Relaxed structures from a DFT study of an O vacancy holding one H in amorphous In-Ga oxide (In:Ga = 1:5)

They can include metastable forms and reference structures, such as a clean host or a free molecule. Learned potentials proposed many of the starting structures, and made any amorphous part.

A periodic cell (Ga60HIn12O107, charge +1), relaxed in r2SCAN:
180
Lattice="12.9808 0 0 0 12.9808 0 0 0 12.9808" pbc="T T T"
O 6.557 9.97 0.047
O 12.794 11.85 0.121
Ga 0.962 10.394 0.154
O 10.256 8.4 0.429
O 8.358 0.735 0.626
Ga 0.678 7.29 0.675
O 4.508 2.13 0.759
O 2.5 7.318 0.787
O 2.06 3.669 0.861
O 12.276 4.264 0.888
O 0.327 1.712 0.962
O 7.735 3.845 1.043
Ga 5.959 6.247 1.043
O 9.08 10.9 1.18
O 5.171 7.972 1.253
Ga 3.882 3.772 1.414
Ga 12.639 0.086 1.482
In 10.784 2.805 1.595
In 10.615 6.576 1.577
Ga 5.085 0.418 1.742
O 10.879 0.633 1.688
Ga 7.637 2.09 1.672
Ga 5.861 9.835 1.822
Ga 9.341 12.623 1.831
Ga 10.133 9.555 1.886
O 1.47 10.364 1.858
O 7.552 6.333 1.984
O 4.764 5.323 2.129
O 12.657 6.887 2.116
Ga 0.644 3.463 2.201
Ga 3.483 8.071 2.178
O 5.974 11.748 2.233
O 4.057 9.857 2.4
O 10.079 4.791 2.452
O 3.443 12.93 2.585
O 6.33 1.426 2.747
Ga 8.13 4.692 2.854
O 11.08 10.702 2.923
Ga 2.834 11.168 2.861
O 8.965 2.523 2.967
O 9.875 8.038 3.031
O 0.305 12.591 3.091
O 11.971 2.953 3.309
O 3.664 3.237 3.276
O 7.075 9.612 3.265
O 1.063 4.916 3.415
O 8.64 12.294 3.538
O 1.377 2.241 3.591
O 6.558 3.996 3.749
O 2.553 7.564 3.678
In 7.758 7.615 3.666
In 0.032 10.519 3.708
Ga 6.987 11.505 3.737
Ga 3.01 1.39 3.776
Ga 0.797 6.877 3.759
Ga 5.159 5.227 3.961
O 12.716 8.451 4.232
In 11.149 4.584 4.346
O 8.57 5.737 4.342
In 12.661 1.127 4.386
O 5.851 6.899 4.421
O 2 10.532 4.383
Ga 2.387 4.081 4.46
Ga 6.18 2.369 4.554
Ga 10.974 8.102 4.641
Ga 9.304 1.957 4.704
O 10.627 0.753 4.859
O 4.641 1.377 4.852
In 10.184 11.604 4.875
O 3.699 5.308 5.103
O 2.586 0.081 5.186
O 6.159 12.018 5.342
O 11.018 6.402 5.393
O 10.065 9.472 5.405
O 7.675 1.663 5.521
O 12.187 11.549 5.468
O 9.731 3.596 5.625
O 1.054 6.334 5.589
Ga 4.391 12.637 5.678
In 2.957 7.193 5.917
O 8.003 7.79 5.886
O 2.342 3.027 6.062
O 12.257 4.014 6.209
Ga 6.214 7.259 6.213
Ga 2.127 10.524 6.199
O 5.662 3.295 6.263
In 8.938 5.793 6.343
O 0.247 1.274 6.351
O 3.91 10.918 6.394
O 8.743 11.375 6.519
Ga 8.604 9.438 6.572
Ga 4.024 2.617 6.718
O 4.695 8.13 6.701
O 1.658 8.828 6.748
Ga 12.941 5.637 6.842
Ga 1.865 0.48 6.863
Ga 6.943 11.665 7.04
O 6.879 5.8 7.175
O 6.784 9.763 7.167
O 4.035 0.748 7.3
Ga 0.659 2.842 7.316
Ga 10.699 3.409 7.29
O 1.287 11.753 7.328
Ga 12.368 11.855 7.292
Ga 7.875 1.843 7.362
O 9.701 1.818 7.643
Ga 4.892 9.804 7.59
Ga 5.897 4.388 7.875
Ga 0.239 8.537 7.888
O 12.106 10 7.923
O 10.121 5.102 8.009
O 12.239 6.909 7.982
O 7.242 0.271 8.077
O 0.994 4.535 8.055
O 2.917 6.575 8.09
H 9.235 11.907 8.122
O 4.097 3.79 8.224
O 9.232 8.887 8.245
O 1.769 1.597 8.438
O 12.035 2.605 8.417
O 5.513 11.447 8.411
O 7.145 3.099 8.519
Ga 10.895 0.62 8.596
Ga 2.662 4.862 8.698
Ga 4.404 12.815 8.855
O 3.592 9.47 8.985
O 9.564 12.029 9.05
In 10.536 10.139 9.275
Ga 11.062 6.151 9.35
Ga 2.882 7.82 9.399
O 1.056 8.323 9.572
Ga 8.11 8.454 9.595
O 5.803 5.174 9.737
O 2.861 12.257 9.695
Ga 7.081 0.047 9.903
O 6.451 7.977 10.021
Ga 1.697 0.696 10.057
Ga 11.874 2.866 10.236
O 8.896 6.812 10.219
O 5.292 0.511 10.294
O 10.619 1.54 10.305
Ga 7.083 3.006 10.366
Ga 3.013 10.558 10.392
O 0.005 0.332 10.521
O 11.54 4.743 10.535
O 2.82 4.856 10.535
O 11.426 7.64 10.548
Ga 7.15 6.109 10.625
O 7.917 1.421 10.817
O 11.857 10.419 10.804
O 9.161 9.304 10.938
Ga 4.574 4.499 10.973
Ga 12.959 8.899 10.957
O 7.201 11.581 10.993
O 7.964 4.417 11.1
O 3.529 7.484 11.105
O 5.424 2.905 11.194
O 0.331 3.116 11.387
O 1.541 10.272 11.404
O 2.655 1.454 11.54
O 4.422 10.278 11.526
Ga 11.982 12.147 11.463
Ga 9.946 7.606 11.717
Ga 9.48 1.198 11.836
Ga 4.543 1.42 11.938
In 5.35 8.385 11.852
O 10.173 12.43 11.897
Ga 12.624 4.711 12.118
Ga 5.725 11.394 12.108
O 0.828 6.122 12.191
Ga 2.741 6.124 12.15
In 8.723 10.866 12.184
O 6.484 6.629 12.289
O 9.995 2.837 12.625
Ga 8.914 4.365 12.64
Ga 1.469 2.345 12.654
O 4.194 5.065 12.71
O 9.926 5.912 12.682
O 0.025 8.786 12.825
O 5.076 12.865 12.903

A periodic cell (Ga60HIn12O107, charge +1), relaxed in HSE06:
180
Lattice="12.9808 0 0 0 12.9808 0 0 0 12.9808" pbc="T T T"
O 6.516 9.959 0.062
Ga 0.956 10.399 0.14
O 12.78 11.846 0.11
O 10.271 8.379 0.429
O 8.362 0.741 0.639
Ga 0.674 7.291 0.662
O 4.506 2.125 0.757
O 2.49 7.334 0.78
O 2.05 3.636 0.872
O 12.279 4.224 0.896
O 0.334 1.679 0.966
O 7.769 3.843 1.072
Ga 5.965 6.279 1.082
O 9.095 10.899 1.146
O 5.157 7.978 1.297
Ga 3.874 3.766 1.398
Ga 12.623 0.07 1.481
In 10.779 2.797 1.613
In 10.612 6.574 1.589
Ga 5.085 0.423 1.748
O 10.871 0.629 1.69
Ga 7.653 2.09 1.693
Ga 5.839 9.838 1.838
O 1.453 10.395 1.843
Ga 9.336 12.615 1.83
Ga 10.127 9.548 1.871
O 7.561 6.344 1.998
O 4.782 5.301 2.114
O 12.656 6.875 2.098
Ga 0.644 3.449 2.209
Ga 3.459 8.092 2.174
O 5.961 11.748 2.251
O 4.028 9.874 2.387
O 10.088 4.799 2.475
O 3.441 12.941 2.589
O 6.333 1.43 2.747
Ga 2.814 11.187 2.849
Ga 8.134 4.7 2.866
O 11.069 10.68 2.922
O 8.979 2.516 2.987
O 9.859 8.04 3.022
O 0.265 12.588 3.101
O 11.965 2.952 3.32
O 3.651 3.24 3.267
O 7.054 9.607 3.275
O 1.057 4.912 3.419
O 8.641 12.257 3.53
O 1.37 2.23 3.59
Ga 0.792 6.879 3.747
O 2.542 7.572 3.67
In 7.754 7.617 3.68
In 0.014 10.52 3.709
Ga 6.978 11.497 3.744
Ga 3.01 1.4 3.78
O 6.56 3.991 3.75
Ga 5.161 5.22 3.949
O 12.698 8.448 4.203
In 12.647 1.135 4.377
Ga 2.393 4.088 4.449
In 11.151 4.582 4.354
O 8.553 5.739 4.358
O 5.86 6.883 4.423
O 1.978 10.555 4.368
Ga 6.191 2.37 4.565
Ga 10.96 8.106 4.629
Ga 9.316 1.961 4.724
O 10.622 0.74 4.859
O 4.645 1.388 4.852
In 10.171 11.592 4.878
O 3.697 5.32 5.081
O 2.602 0.089 5.192
O 6.164 12.032 5.348
O 11.004 6.405 5.372
O 10.042 9.46 5.406
O 7.686 1.677 5.541
O 12.159 11.513 5.474
O 9.746 3.602 5.634
O 1.062 6.352 5.575
Ga 4.4 12.651 5.686
In 2.962 7.199 5.9
O 7.997 7.784 5.898
O 2.354 3.03 6.046
O 12.262 4.027 6.206
Ga 6.213 7.242 6.213
Ga 2.133 10.531 6.177
O 0.252 1.285 6.329
O 5.668 3.296 6.265
In 8.947 5.806 6.346
O 3.911 10.92 6.376
O 8.744 11.366 6.528
Ga 8.592 9.431 6.587
Ga 4.03 2.618 6.708
O 4.697 8.123 6.686
O 1.667 8.837 6.729
Ga 1.853 0.477 6.849
Ga 0 5.628 6.827
Ga 6.946 11.667 7.042
O 6.771 9.771 7.145
O 6.886 5.791 7.176
O 4.054 0.758 7.301
Ga 0.669 2.839 7.303
Ga 10.711 3.428 7.297
O 1.28 11.751 7.303
Ga 12.364 11.834 7.287
Ga 7.888 1.836 7.382
O 9.713 1.834 7.648
Ga 4.888 9.807 7.57
Ga 5.911 4.379 7.875
Ga 0.264 8.541 7.877
O 12.109 9.982 7.927
O 1.022 4.528 8.029
O 10.147 5.129 8.011
O 12.292 6.898 7.97
O 7.266 0.261 8.099
O 2.912 6.592 8.078
H 9.249 11.892 8.119
O 4.108 3.804 8.204
O 9.195 8.892 8.272
O 1.77 1.586 8.421
O 12.051 2.624 8.41
O 5.51 11.452 8.391
O 7.148 3.092 8.531
Ga 10.9 0.62 8.585
Ga 2.681 4.877 8.674
Ga 4.41 12.817 8.848
O 3.597 9.473 8.979
O 9.599 12.011 9.035
Ga 11.157 6.136 9.336
In 10.537 10.118 9.264
Ga 2.89 7.826 9.395
O 1.062 8.331 9.566
Ga 8.098 8.46 9.646
O 2.864 12.259 9.678
O 5.806 5.161 9.754
Ga 7.073 0.062 9.924
Ga 1.704 0.695 10.046
O 6.432 7.999 10.056
Ga 11.899 2.858 10.228
O 5.287 0.503 10.295
O 10.632 1.548 10.293
O 8.838 6.833 10.299
Ga 7.073 3.021 10.379
Ga 3.017 10.566 10.382
O 0.017 0.327 10.51
O 11.58 4.735 10.533
O 2.822 4.88 10.503
O 11.419 7.632 10.526
Ga 7.114 6.118 10.669
O 7.921 1.437 10.821
O 11.86 10.425 10.782
Ga 12.967 8.918 10.941
O 9.181 9.323 10.946
Ga 4.554 4.486 10.971
O 7.203 11.601 11.021
O 7.934 4.423 11.146
O 3.517 7.493 11.108
O 5.404 2.893 11.18
O 0.336 3.094 11.399
O 1.545 10.286 11.395
Ga 11.99 12.149 11.446
O 2.651 1.441 11.539
O 4.421 10.291 11.514
Ga 9.956 7.587 11.72
Ga 9.492 1.216 11.826
Ga 4.536 1.413 11.945
In 5.326 8.4 11.861
O 10.186 12.453 11.884
Ga 12.637 4.682 12.137
Ga 2.733 6.127 12.14
Ga 5.723 11.39 12.127
O 0.828 6.1 12.205
In 8.756 10.901 12.156
O 6.406 6.628 12.311
O 10 2.834 12.64
Ga 1.467 2.316 12.667
Ga 8.925 4.362 12.655
O 4.132 5.024 12.701
O 9.951 5.895 12.698
O 0.039 8.784 12.8
O 5.078 12.866 12.91
